Relaxed surfaces of BaRuRhGe2 (I-4m2)

Miller indices refer to the conventional cell with roughly a = 4.3 Å, c = 11.5 Å. A slab's termination, or an adsorbate's site, needn't be the most stable one. Unless it was free, the lattice is the bulk crystal's, which may come from another functional.

A (001) slab with H added as an adsorbate (4 Ba, 8 Ge, 1 H, 4 Rh and 4 Ru atoms), relaxed in RPBE with the first 13 atoms held:
21
Lattice="6.1565 0 0 0 6.1565 0 0 0 27.4356" pbc="T T F"
Ba 0 0 7.05
Ge 3.078 0 8.447
Ge 0 3.078 8.447
Ru 1.561 1.561 9.631
Rh 4.594 1.562 9.627
Rh 1.562 4.594 9.627
Ru 4.596 4.596 9.631
Ge 0 0 10.72
Ge 3.078 3.078 10.852
Ba 3.078 0 12.468
Ba 0 3.078 12.468
Ge 0 0 14.084
Ge 3.078 3.078 14.215
Rh 1.539 1.492 15.325
Ru 4.613 1.489 15.332
Ru 1.543 4.667 15.33
Rh 4.618 4.664 15.326
Ge 0 3.078 16.412
Ge 3.078 -0.001 16.584
Ba 3.076 3.079 17.916
H 6.151 3.08 18.099

A (001) slab with H added as an adsorbate (4 Ba, 8 Ge, 1 H, 4 Rh and 4 Ru atoms), relaxed in RPBE with the first 13 atoms held:
21
Lattice="6.1565 0 0 0 6.1565 0 0 0 27.4356" pbc="T T F"
Ba 0 0 7.05
Ge 3.078 0 8.447
Ge 0 3.078 8.447
Ru 1.561 1.561 9.631
Rh 4.594 1.562 9.627
Rh 1.562 4.594 9.627
Ru 4.596 4.596 9.631
Ge 0 0 10.72
Ge 3.078 3.078 10.852
Ba 3.078 0 12.468
Ba 0 3.078 12.468
Ge 0 0 14.084
Ge 3.078 3.078 14.215
Rh 1.521 1.522 15.337
Ru 4.641 1.515 15.275
Rh 4.635 4.636 15.337
Ru 1.5 4.656 15.393
Ge 3.133 0.042 16.551
Ge 6.115 3.024 16.551
H 1.184 4.972 16.955
Ba 3.059 3.097 17.948

A (001) slab with CO added as an adsorbate (4 Ba, 1 C, 8 Ge, 1 O, 4 Rh and 4 Ru atoms), relaxed in RPBE with the first 13 atoms held:
22
Lattice="6.1565 0 0 0 6.1565 0 0 0 27.4356" pbc="T T F"
Ba 0 0 7.05
Ge 3.078 0 8.447
Ge 0 3.078 8.447
Ru 1.561 1.561 9.631
Rh 4.594 1.562 9.627
Rh 1.562 4.594 9.627
Ru 4.596 4.596 9.631
Ge 0 0 10.72
Ge 3.078 3.078 10.852
Ba 3.078 0 12.468
Ba 0 3.078 12.468
Ge 0 0 14.084
Ge 3.078 3.078 14.215
Ru 4.644 1.512 15.22
Rh 1.558 1.518 15.363
Rh 4.638 4.599 15.363
Ru 1.457 4.7 15.663
Ge 3.293 0.088 16.619
Ge 6.069 2.864 16.619
C 0.964 5.193 17.375
Ba 3.098 3.06 18.089
O 0.718 5.442 18.517

A (001) slab with CO added as an adsorbate (4 Ba, 1 C, 8 Ge, 1 O, 4 Rh and 4 Ru atoms), relaxed in RPBE with the first 13 atoms held:
22
Lattice="6.1565 0 0 0 6.1565 0 0 0 27.4356" pbc="T T F"
Ba 0 0 7.05
Ge 3.078 0 8.447
Ge 0 3.078 8.447
Ru 1.561 1.561 9.631
Rh 4.594 1.562 9.627
Rh 1.562 4.594 9.627
Ru 4.596 4.596 9.631
Ge 0 0 10.72
Ge 3.078 3.078 10.852
Ba 3.078 0 12.468
Ba 0 3.078 12.468
Ge 0 0 14.084
Ge 3.078 3.078 14.215
Rh 1.526 1.511 15.31
Ru 4.627 1.507 15.3
Ru 1.528 4.647 15.306
Rh 4.63 4.647 15.305
Ge 6.151 3.078 16.435
Ge 3.079 0 16.496
Ba 3.109 3.076 18.035
C 5.848 3.014 19.199
O 0.696 2.965 19.816

A (001) slab (4 Ba, 8 Ge, 4 Rh and 4 Ru atoms), relaxed in RPBE with the first 13 atoms held:
20
Lattice="6.1565 0 0 0 6.1565 0 0 0 27.4356" pbc="T T F"
Ba 0 0 7.05
Ge 3.078 0 8.447
Ge 0 3.078 8.447
Ru 1.561 1.561 9.631
Rh 4.594 1.562 9.627
Rh 1.562 4.594 9.627
Ru 4.596 4.596 9.631
Ge 0 0 10.72
Ge 3.078 3.078 10.852
Ba 3.078 0 12.468
Ba 0 3.078 12.468
Ge 0 0 14.084
Ge 3.078 3.078 14.215
Rh 1.515 1.515 15.311
Ru 4.64 1.517 15.306
Ru 1.518 4.639 15.309
Rh 4.641 4.642 15.311
Ge 3.079 0.003 16.494
Ge 6.154 3.078 16.493
Ba 3.072 3.086 17.892
